Relaxed structures: C2/m Ni3Sn4(20-1) on Pnma BaSi2O5(100)

4 cells of Ni3Sn4(20-1) on 3 of BaSi2O5(100), with [132] along [01-1]; the film is strained by −1.1% and −4.3% in the plane and +1.9% along its normal. The learned potential PET-MAD placed the film on the substrate, for up to three pairs of terminations. DFT then relaxed up to 6 Å on each side of the interface, with the rest of the substrate held and the rest of the film rigid, and the same atoms of each slab alone.

The strained slab of C2/m Ni3Sn4(20-1) alone (36 Ni and 48 Sn atoms), relaxed in r2SCAN+rVV10:
84
Lattice="4.5807 7.658 0 -9.1613 7.658 0 0 0 25.6" pbc="T T F"
Sn -2.21 4.392 6.695
Sn -3.356 8.222 6.695
Sn 3.515 8.222 6.695
Sn -4.501 12.05 6.695
Sn 0.755 3.201 6.888
Sn -7.262 7.03 6.888
Sn -0.391 7.03 6.888
Sn -1.536 10.859 6.888
Sn -4.765 5.679 8.247
Sn 2.106 5.679 8.247
Sn -5.91 9.508 8.247
Sn 0.961 9.508 8.247
Ni -0.369 4.928 8.627
Ni -8.385 8.756 8.627
Ni -1.514 8.757 8.627
Ni -2.659 12.585 8.627
Ni -2.888 4.166 9.161
Ni -4.034 7.995 9.161
Ni 2.837 7.995 9.161
Ni -5.179 11.824 9.161
Ni 1.563 3.416 9.6
Ni -6.454 7.245 9.6
Ni 0.417 7.245 9.6
Ni -0.728 11.074 9.6
Sn -0.926 2.671 9.729
Sn -2.072 6.5 9.729
Sn -3.217 10.329 9.729
Sn -4.362 14.158 9.729
Sn 0.47 5.166 11.209
Sn -7.547 8.995 11.209
Sn -0.675 8.995 11.209
Sn -1.821 12.824 11.209
Sn -3.654 3.904 11.531
Sn -4.799 7.733 11.531
Sn 2.072 7.733 11.531
Sn -5.944 11.562 11.531
Sn -1.076 2.592 12.842
Sn -2.221 6.421 12.842
Sn -3.367 10.25 12.842
Sn -4.512 14.079 12.842
Ni -4.713 5.664 13.181
Ni 2.158 5.664 13.181
Ni -5.858 9.493 13.181
Ni 1.013 9.493 13.181
Ni -0.318 4.911 13.606
Ni -8.334 8.74 13.606
Ni -1.463 8.74 13.606
Ni -2.608 12.569 13.606
Ni -2.795 4.158 14.03
Ni -3.94 7.987 14.03
Ni 2.931 7.987 14.03
Ni -5.085 11.816 14.03
Sn 1.585 3.399 14.462
Sn -6.431 7.228 14.462
Sn 0.44 7.228 14.462
Sn -0.705 11.057 14.462
Sn -3.895 5.917 15.73
Sn 2.976 5.917 15.73
Sn -5.04 9.746 15.73
Sn 1.831 9.746 15.73
Sn 0.03 0.837 15.937
Sn -1.115 4.666 15.937
Sn -2.26 8.495 15.937
Sn -3.405 12.324 15.937
Ni -1.046 2.6 17.58
Sn 1.504 3.375 17.616
Ni -2.192 6.429 17.58
Sn -6.512 7.204 17.616
Sn 0.359 7.204 17.616
Ni -3.337 10.258 17.58
Sn -0.786 11.033 17.616
Ni -4.482 14.087 17.58
Ni -4.571 5.704 18.144
Ni 2.3 5.704 18.144
Ni -5.716 9.533 18.144
Ni 1.155 9.533 18.144
Ni -0.271 4.927 18.262
Ni -8.288 8.756 18.262
Ni -1.417 8.756 18.262
Ni -2.562 12.585 18.262
Sn -2.61 4.21 18.872
Sn -3.755 8.039 18.872
Sn 3.115 8.039 18.872
Sn -4.901 11.867 18.872
